Relaxed structures: Pmc21 AlGaN2(100) [wurtzite (11-20)] on Fdd2 Ag2O3(010)

2 cells of AlGaN2(100) on 3 of Ag2O3(010), with [011] along [103]; the film is strained by +3.0% and −0.1% in the plane and −0.6% along its normal. The learned potential PET-MAD placed the film on the substrate, for up to three pairs of terminations. DFT then relaxed up to 6 Å on each side of the interface, with the rest of the substrate held and the rest of the film rigid, and the same atoms of each slab alone.

The interface (42 Ag, 24 Al, 24 Ga, 48 N and 63 O atoms), relaxed in r2SCAN+rVV10:
201
Lattice="-5.4313 -5.2388 0 5.4313 -5.2388 0 0 0 53.76" pbc="T T F"
O -1.008 -7.849 6.815
O 2.613 -7.849 6.815
O 0.802 -2.61 6.815
Ag -2.392 -6.54 7.285
Ag 1.229 -6.54 7.285
Ag -0.582 -1.301 7.285
O -3.829 -5.215 7.56
O -0.208 -5.215 7.56
O 3.413 -5.215 7.56
Ag -0.824 -9.043 8.377
Ag -2.635 -3.804 8.377
Ag 0.986 -3.804 8.377
O 0.573 -7.695 8.962
O -1.238 -2.456 8.962
O 2.383 -2.456 8.962
O -2.232 -5.063 9.971
O 1.389 -5.063 9.971
O 5.01 -5.063 9.971
Ag -3.621 -6.485 10.457
Ag 0 -6.485 10.457
Ag 3.621 -6.485 10.457
O -1.263 -7.86 11.082
O 2.358 -7.86 11.082
O 0.548 -2.621 11.082
Ag -0.022 -9.259 11.666
Ag -1.832 -4.02 11.666
Ag 1.789 -4.02 11.666
O -4.035 -5.419 12.124
O -0.414 -5.419 12.124
O 3.207 -5.419 12.124
O 0.492 -8.039 13.224
O -1.319 -2.8 13.224
O 2.302 -2.8 13.224
Ag -0.901 -6.622 13.685
Ag 2.72 -6.622 13.685
Ag 0.909 -1.383 13.685
O -2.153 -5.239 14.287
O 1.468 -5.239 14.287
O 5.089 -5.239 14.287
Ag 0.909 -9.094 14.888
Ag -0.901 -3.855 14.888
Ag 2.72 -3.855 14.888
O -1.319 -7.678 15.349
O 2.302 -7.678 15.349
O 0.492 -2.439 15.349
O -4.035 -5.058 16.448
O -0.414 -5.058 16.448
O 3.207 -5.058 16.448
Ag -1.806 -6.475 16.91
Ag 1.815 -6.475 16.91
Ag 0.004 -1.236 16.91
O 0.562 -7.858 17.511
O -1.248 -2.619 17.511
O 2.373 -2.619 17.511
Ag -3.617 -4.003 18.113
Ag 0.004 -4.003 18.113
Ag 3.625 -4.003 18.113
O -2.224 -5.419 18.574
O 1.397 -5.419 18.574
O 5.018 -5.419 18.574
O -1.319 -8.039 19.674
O 2.302 -8.039 19.674
O 0.492 -2.8 19.674
Ag -2.712 -6.622 20.134
Ag 0.909 -6.622 20.134
Ag -0.901 -1.384 20.134
O -3.964 -5.239 20.736
O -0.343 -5.239 20.736
O 3.278 -5.239 20.736
Ag -0.901 -9.094 21.338
Ag -2.712 -3.855 21.338
Ag 0.909 -3.855 21.338
O 0.492 -7.678 21.799
O -1.319 -2.439 21.799
O 2.302 -2.439 21.799
O -2.224 -5.058 22.898
O 1.397 -5.058 22.898
O 5.018 -5.058 22.898
Ag -3.639 -6.481 23.388
Ag 0.014 -6.488 23.351
Ag 3.633 -6.457 23.361
O 0.525 -2.631 23.94
O -1.234 -7.87 23.987
O 2.411 -7.849 23.98
Ag -1.76 -4 24.53
Ag 0.032 -9.257 24.6
Ag 1.758 -4.018 24.578
O -0.396 -5.438 25.014
O 3.216 -5.357 25.018
O -4.094 -5.476 25.099
O 0.551 -7.95 26.063
O -1.133 -2.947 26.092
O 1.971 -3.074 26.319
Ag -1.044 -6.732 26.408
Ag 3.028 -6.516 26.671
Ag 1.011 -1.347 26.9
O -2.359 -5.429 27.001
Ag -1.115 -4.08 27.757
O -4.994 -5.01 28.036
Ag 2.577 -4.126 28.035
O -1.527 -7.841 28.112
Ag 0.716 -7.935 28.17
O 0.974 -5.307 28.247
O 2.781 -7.52 28.48
O 0.434 -2.574 28.58
Al 0.01 -0.075 29.691
N 0.023 -1.989 29.848
Al -1.533 -7.955 29.917
Al 0.247 -5.387 29.86
N -1.429 -4.555 29.886
N 3.724 -4.577 29.892
Al -1.756 -2.702 29.922
N 0.155 -7.248 30.057
N -2.542 -7.303 31.344
Ga -2.553 -5.335 31.26
N -4.429 -4.749 31.286
Ga 2.856 -5.345 31.4
N 1.052 -4.692 31.411
Ga 1.063 -2.734 31.361
Ga 1.099 -8.023 31.475
N 2.896 -7.32 31.479
Al -1.656 -7.951 32.933
Al -5.276 -5.347 32.902
Al 0.137 -5.339 32.935
N -1.634 -4.658 32.907
N 3.83 -4.634 32.941
N 0.123 -2.027 32.921
N 0.105 -7.265 32.972
Al -1.631 -2.738 32.97
Ga 1.056 -7.97 34.513
N -2.532 -7.34 34.493
N 2.906 -7.34 34.511
Ga -2.556 -5.35 34.48
Ga 2.88 -5.346 34.492
N -4.405 -4.722 34.479
N 1.024 -4.716 34.495
Ga 1.055 -2.726 34.494
Al -1.65 -7.965 36.054
N 0.115 -7.261 36.054
Al -5.284 -5.339 36.054
Al 0.147 -5.339 36.054
N -1.614 -4.654 36.054
N 3.817 -4.654 36.054
Al -1.65 -2.726 36.054
N 0.115 -2.022 36.054
Ga 1.05 -7.959 37.616
N -2.531 -7.344 37.616
N 2.901 -7.344 37.616
Ga -2.56 -5.346 37.616
Ga 2.871 -5.346 37.616
N -4.412 -4.71 37.616
N 1.02 -4.71 37.616
Ga 1.05 -2.72 37.616
Al -1.65 -7.965 39.178
N 0.115 -7.261 39.178
Al -5.284 -5.339 39.178
Al 0.147 -5.339 39.178
N -1.614 -4.654 39.178
N 3.817 -4.654 39.178
Al -1.65 -2.726 39.178
N 0.115 -2.022 39.178
Ga 1.05 -7.959 40.74
N -2.531 -7.344 40.74
N 2.901 -7.344 40.74
Ga -2.56 -5.346 40.74
Ga 2.871 -5.346 40.74
N -4.412 -4.71 40.74
N 1.02 -4.71 40.74
Ga 1.05 -2.72 40.74
Al -1.651 -7.965 42.297
N 0.108 -7.264 42.298
Al -5.288 -5.342 42.296
Al 0.143 -5.342 42.296
N -1.619 -4.648 42.299
N 3.812 -4.648 42.299
Al -1.651 -2.726 42.297
N 0.108 -2.025 42.298
Ga 1.055 -7.964 43.837
Ga -2.567 -5.346 43.837
Ga 2.865 -5.346 43.837
Ga 1.055 -2.726 43.837
N -2.52 -7.341 43.859
N 2.911 -7.341 43.859
N -4.422 -4.722 43.86
N 1.009 -4.722 43.86
N 0.112 -7.255 45.434
N -1.624 -4.637 45.435
N 3.808 -4.637 45.435
N 0.112 -2.017 45.434
Al -1.632 -7.956 45.455
Al -5.31 -5.335 45.456
Al 0.122 -5.335 45.456
Al -1.632 -2.718 45.455
Ga 1.231 -8.089 46.759
Ga -2.742 -5.47 46.76
Ga 2.689 -5.47 46.76
Ga 1.231 -2.85 46.759
N -2.542 -7.287 46.931
N 2.889 -7.287 46.931
N -4.401 -4.668 46.932
N 1.03 -4.668 46.932

The strained slab of Pmc21 AlGaN2(100) [wurtzite (11-20)] alone (24 Al, 24 Ga and 48 N atoms), relaxed in r2SCAN+rVV10:
96
Lattice="-5.4313 -5.2388 0 5.4313 -5.2388 0 0 0 30.24" pbc="T T F"
N 0.102 -7.226 6.561
N -1.609 -4.607 6.561
N 3.823 -4.607 6.561
N 0.102 -1.988 6.561
Al -1.468 -8.074 6.765
Al -0.038 -5.455 6.765
Al -1.468 -2.836 6.765
Al -0.038 -0.216 6.765
Ga 1.064 -7.958 8.053
N -2.533 -7.332 8.104
N 2.898 -7.332 8.104
Ga -2.571 -5.339 8.053
Ga 2.861 -5.339 8.053
N -4.404 -4.712 8.103
N 1.027 -4.712 8.103
Ga 1.064 -2.719 8.053
Al -1.649 -7.965 9.687
N 0.118 -7.271 9.666
Al -5.288 -5.345 9.687
Al 0.143 -5.345 9.687
N -1.625 -4.653 9.666
N 3.807 -4.653 9.666
Al -1.649 -2.727 9.687
N 0.118 -2.033 9.666
Ga 1.049 -7.966 11.227
N -2.532 -7.341 11.233
N 2.899 -7.341 11.233
Ga -2.555 -5.35 11.226
Ga 2.876 -5.35 11.226
N -4.405 -4.719 11.233
N 1.026 -4.719 11.233
Ga 1.049 -2.728 11.227
Al -1.653 -7.967 12.791
N 0.113 -7.263 12.791
Al -5.287 -5.341 12.791
Al 0.145 -5.341 12.791
N -1.617 -4.656 12.791
N 3.815 -4.656 12.791
Al -1.653 -2.728 12.791
N 0.113 -2.024 12.791
Ga 1.048 -7.961 14.353
N -2.533 -7.346 14.353
N 2.898 -7.346 14.353
Ga -2.562 -5.348 14.353
Ga 2.869 -5.348 14.353
N -4.414 -4.713 14.353
N 1.018 -4.713 14.353
Ga 1.048 -2.722 14.353
Al -1.653 -7.967 15.915
N 0.113 -7.263 15.914
Al -5.287 -5.341 15.915
Al 0.145 -5.341 15.915
N -1.617 -4.656 15.915
N 3.815 -4.656 15.915
Al -1.653 -2.728 15.915
N 0.113 -2.024 15.914
Ga 1.048 -7.961 17.477
N -2.533 -7.346 17.476
N 2.898 -7.346 17.476
Ga -2.562 -5.348 17.477
Ga 2.869 -5.348 17.477
N -4.414 -4.713 17.476
N 1.018 -4.713 17.476
Ga 1.048 -2.722 17.477
Al -1.654 -7.967 19.034
N 0.106 -7.266 19.035
Al -5.29 -5.344 19.033
Al 0.141 -5.344 19.033
N -1.622 -4.65 19.036
N 3.81 -4.65 19.036
Al -1.654 -2.728 19.034
N 0.106 -2.027 19.035
Ga 1.053 -7.967 20.573
N -2.522 -7.344 20.596
N 2.909 -7.344 20.596
Ga -2.569 -5.348 20.574
Ga 2.863 -5.348 20.574
N -4.424 -4.724 20.597
N 1.007 -4.724 20.597
Ga 1.053 -2.728 20.573
Al -1.634 -7.958 22.192
N 0.11 -7.258 22.171
Al -5.312 -5.338 22.193
Al 0.119 -5.338 22.193
N -1.626 -4.639 22.171
N 3.805 -4.639 22.171
Al -1.634 -2.72 22.192
N 0.11 -2.019 22.171
Ga 1.229 -8.091 23.496
Ga -2.744 -5.472 23.497
Ga 2.687 -5.472 23.497
Ga 1.229 -2.853 23.496
N -2.545 -7.289 23.667
N 2.887 -7.289 23.667
N -4.404 -4.671 23.669
N 1.028 -4.67 23.669

The interface (42 Ag, 24 Al, 24 Ga, 48 N and 63 O atoms), relaxed in r2SCAN+rVV10:
201
Lattice="-5.4313 -5.2388 0 5.4313 -5.2388 0 0 0 53.76" pbc="T T F"
O -1.008 -7.849 6.82
O 2.613 -7.849 6.82
O 0.802 -2.61 6.82
Ag -2.392 -6.54 7.291
Ag 1.229 -6.54 7.291
Ag -0.582 -1.301 7.291
O -3.829 -5.215 7.566
O -0.208 -5.215 7.566
O 3.413 -5.215 7.566
Ag -0.824 -9.043 8.383
Ag -2.635 -3.804 8.383
Ag 0.986 -3.804 8.383
O 0.573 -7.695 8.967
O -1.238 -2.456 8.967
O 2.383 -2.456 8.967
O -2.232 -5.063 9.976
O 1.389 -5.063 9.976
O 5.01 -5.063 9.976
Ag -3.621 -6.485 10.462
Ag 0 -6.485 10.462
Ag 3.621 -6.485 10.462
O -1.263 -7.86 11.087
O 2.358 -7.86 11.087
O 0.548 -2.621 11.087
Ag -0.022 -9.259 11.672
Ag -1.832 -4.02 11.672
Ag 1.789 -4.02 11.672
O -4.035 -5.419 12.13
O -0.414 -5.419 12.13
O 3.207 -5.419 12.13
O 0.492 -8.039 13.229
O -1.319 -2.8 13.229
O 2.302 -2.8 13.229
Ag -0.901 -6.622 13.69
Ag 2.72 -6.622 13.69
Ag 0.909 -1.383 13.69
O -2.153 -5.239 14.292
O 1.468 -5.239 14.292
O 5.089 -5.239 14.292
Ag 0.909 -9.094 14.894
Ag -0.901 -3.855 14.894
Ag 2.72 -3.855 14.894
O -1.319 -7.678 15.355
O 2.302 -7.678 15.355
O 0.492 -2.439 15.355
O -4.035 -5.058 16.454
O -0.414 -5.058 16.454
O 3.207 -5.058 16.454
Ag -1.806 -6.475 16.915
Ag 1.815 -6.475 16.915
Ag 0.004 -1.236 16.915
O 0.562 -7.858 17.517
O -1.248 -2.619 17.517
O 2.373 -2.619 17.517
Ag -3.617 -4.003 18.119
Ag 0.004 -4.003 18.119
Ag 3.625 -4.003 18.119
O -2.224 -5.419 18.58
O 1.397 -5.419 18.58
O 5.018 -5.419 18.58
O -1.319 -8.039 19.679
O 2.302 -8.039 19.679
O 0.492 -2.8 19.679
Ag -2.712 -6.622 20.14
Ag 0.909 -6.622 20.14
Ag -0.901 -1.384 20.14
O -3.964 -5.239 20.742
O -0.343 -5.239 20.742
O 3.278 -5.239 20.742
Ag -0.901 -9.094 21.344
Ag -2.712 -3.855 21.344
Ag 0.909 -3.855 21.344
O 0.492 -7.678 21.805
O -1.319 -2.439 21.805
O 2.302 -2.439 21.805
O -2.224 -5.058 22.904
O 1.397 -5.058 22.904
O 5.018 -5.058 22.904
Ag -3.654 -6.473 23.396
Ag -0.003 -6.495 23.35
Ag 3.665 -6.48 23.376
O -1.274 -7.874 23.934
O 0.527 -2.633 24.016
O 2.5 -7.859 24.172
Ag -0.01 -9.259 24.572
Ag -1.679 -4.073 24.622
Ag 1.787 -4.03 24.577
O 3.26 -5.353 25.002
O -4.162 -5.471 25.056
O -0.412 -5.536 25.058
O 0.366 -7.943 26.07
O -0.95 -3.218 26.335
O 2.15 -3.156 26.31
Ag -1.282 -6.846 26.376
Ag 2.84 -6.75 26.401
Ag 0.882 -1.547 26.916
O -2.688 -5.682 27.028
Ag 2.946 -4.537 27.767
O -2.783 -2.743 28.049
Ag 0.589 -8.017 28.092
O -5.234 -5.176 28.099
Ag -1.42 -4.319 28.06
O 0.302 -5.424 28.227
O -1.496 -7.904 28.264
O 0.138 -2.523 28.825
Ga -2.459 -7.286 29.716
Ga -4.373 -4.9 29.725
N 2.865 -5.465 29.819
N -2.494 -5.372 29.802
Ga 1.057 -4.886 29.81
N 1.084 -2.854 29.829
Ga 2.825 -7.353 29.858
N 1.056 -8.176 30.046
N -1.674 -8.097 31.317
Al -1.655 -4.768 31.35
Al 3.782 -4.783 31.282
N -1.601 -2.867 31.33
N 0.105 -0.276 31.323
Al 0.074 -7.403 31.396
N 0.082 -5.492 31.373
Al 0.132 -2.158 31.366
N 1.006 -8.032 32.923
Ga -2.584 -7.399 32.894
Ga 2.859 -7.395 32.895
N -2.547 -5.406 32.902
N 2.904 -5.406 32.883
Ga -4.397 -4.784 32.881
Ga 1.052 -4.788 32.907
N 1.009 -2.8 32.909
Al 3.77 -4.786 34.45
N -1.635 -8.1 34.453
Al 0.128 -7.406 34.472
N 0.098 -5.484 34.463
Al -1.665 -4.785 34.458
N -1.632 -2.862 34.453
Al 0.13 -2.167 34.463
N 0.1 -0.246 34.454
N 1.009 -8.036 36.017
Ga -2.57 -7.4 36.017
Ga 2.861 -7.4 36.017
N -2.541 -5.402 36.017
N 2.89 -5.402 36.017
Ga -4.392 -4.787 36.017
Ga 1.039 -4.787 36.017
N 1.009 -2.797 36.017
N -1.625 -8.092 37.579
Al 0.137 -7.407 37.579
N 0.105 -5.486 37.579
Al -1.661 -4.782 37.579
Al 3.771 -4.782 37.579
N -1.625 -2.853 37.579
Al 0.137 -2.168 37.579
N 0.105 -0.247 37.579
N 1.009 -8.036 39.141
Ga -2.57 -7.4 39.141
Ga 2.861 -7.4 39.141
N -2.541 -5.402 39.141
N 2.89 -5.402 39.141
Ga -4.392 -4.787 39.141
Ga 1.039 -4.787 39.141
N 1.009 -2.797 39.141
N -1.625 -8.092 40.703
Al 0.137 -7.407 40.703
N 0.105 -5.486 40.703
Al -1.661 -4.782 40.703
Al 3.771 -4.782 40.703
N -1.625 -2.853 40.703
Al 0.137 -2.168 40.703
N 0.105 -0.247 40.703
N 1.014 -8.031 42.261
Ga -2.568 -7.402 42.262
Ga 2.864 -7.402 42.262
N -2.539 -5.41 42.259
N 2.893 -5.41 42.259
Ga -4.388 -4.785 42.262
Ga 1.043 -4.785 42.262
N 1.014 -2.792 42.261
N -1.635 -8.095 43.824
Al 0.134 -7.402 43.801
N 0.11 -5.475 43.824
Al -1.657 -4.781 43.8
Al 3.775 -4.781 43.8
N -1.635 -2.856 43.824
Al 0.134 -2.163 43.801
N 0.11 -0.237 43.824
N 1.021 -8.037 45.389
Ga -2.58 -7.408 45.436
Ga 2.851 -7.408 45.436
N -2.546 -5.417 45.386
N 2.885 -5.417 45.386
Ga -4.376 -4.79 45.437
Ga 1.056 -4.79 45.437
N 1.021 -2.798 45.389
Al -0.048 -7.294 46.716
Al -1.479 -4.674 46.714
Al 3.953 -4.674 46.714
Al -0.048 -2.055 46.716
N -1.617 -8.143 46.92
N 0.088 -5.525 46.921
N -1.617 -2.904 46.92
N 0.088 -0.286 46.921

The strained slab of Pmc21 AlGaN2(100) [wurtzite (11-20)] alone (24 Al, 24 Ga and 48 N atoms), relaxed in r2SCAN+rVV10:
96
Lattice="-5.4313 -5.2388 0 5.4313 -5.2388 0 0 0 30.24" pbc="T T F"
N 1.018 -8.104 6.572
N -2.571 -5.484 6.572
N 2.86 -5.484 6.572
N 1.018 -2.865 6.572
Ga -2.752 -7.305 6.732
Ga 2.679 -7.305 6.732
Ga -4.232 -4.686 6.732
Ga 1.2 -4.686 6.732
Al 0.107 -7.437 8.043
Al -1.66 -4.817 8.043
Al 3.772 -4.817 8.043
Al 0.107 -2.198 8.043
N -1.638 -8.138 8.068
N 0.086 -5.519 8.069
N -1.638 -2.899 8.068
N 0.086 -0.28 8.068
N 0.99 -8.048 9.648
N -2.544 -5.428 9.648
N 2.888 -5.428 9.648
N 0.99 -2.809 9.648
Ga -2.586 -7.421 9.657
Ga 2.845 -7.421 9.657
Ga -4.398 -4.803 9.658
Ga 1.033 -4.803 9.658
N -1.641 -8.121 11.206
Al 0.122 -7.427 11.203
N 0.087 -5.504 11.206
Al -1.674 -4.805 11.202
Al 3.757 -4.805 11.202
N -1.641 -2.882 11.206
Al 0.121 -2.188 11.203
N 0.087 -0.266 11.206
N 0.998 -8.053 12.765
Ga -2.582 -7.418 12.765
Ga 2.85 -7.418 12.765
N -2.553 -5.42 12.765
N 2.879 -5.42 12.765
Ga -4.403 -4.805 12.765
Ga 1.028 -4.805 12.765
N 0.998 -2.815 12.765
N -1.636 -8.11 14.327
Al 0.125 -7.425 14.327
N 0.093 -5.503 14.326
Al -1.672 -4.799 14.327
Al 3.759 -4.799 14.327
N -1.636 -2.871 14.327
Al 0.125 -2.186 14.327
N 0.093 -0.265 14.326
N 0.998 -8.053 15.888
Ga -2.582 -7.418 15.889
Ga 2.85 -7.418 15.889
N -2.553 -5.42 15.888
N 2.879 -5.42 15.888
Ga -4.403 -4.805 15.889
Ga 1.028 -4.805 15.889
N 0.998 -2.815 15.888
N -1.636 -8.11 17.45
Al 0.125 -7.425 17.45
N 0.093 -5.503 17.45
Al -1.672 -4.799 17.45
Al 3.759 -4.799 17.45
N -1.636 -2.871 17.45
Al 0.125 -2.186 17.45
N 0.093 -0.265 17.45
N 1.003 -8.049 19.008
Ga -2.579 -7.419 19.01
Ga 2.852 -7.419 19.01
N -2.55 -5.428 19.006
N 2.881 -5.428 19.006
Ga -4.4 -4.802 19.009
Ga 1.032 -4.802 19.009
N 1.003 -2.81 19.008
Al 0.122 -7.42 20.549
Al -1.668 -4.799 20.548
Al 3.763 -4.799 20.548
Al 0.122 -2.181 20.549
N -1.646 -8.112 20.571
N 0.099 -5.493 20.571
N -1.646 -2.874 20.571
N 0.099 -0.254 20.571
N 1.009 -8.055 22.136
N -2.557 -5.435 22.133
N 2.874 -5.435 22.133
N 1.009 -2.816 22.136
Ga -2.591 -7.426 22.183
Ga 2.84 -7.426 22.183
Ga -4.387 -4.808 22.184
Ga 1.044 -4.808 22.184
Al -0.059 -7.312 23.463
Al -1.49 -4.692 23.461
Al 3.941 -4.692 23.461
Al -0.059 -2.073 23.463
N -1.628 -8.161 23.667
N 0.077 -5.543 23.668
N -1.628 -2.922 23.667
N 0.076 -0.304 23.668
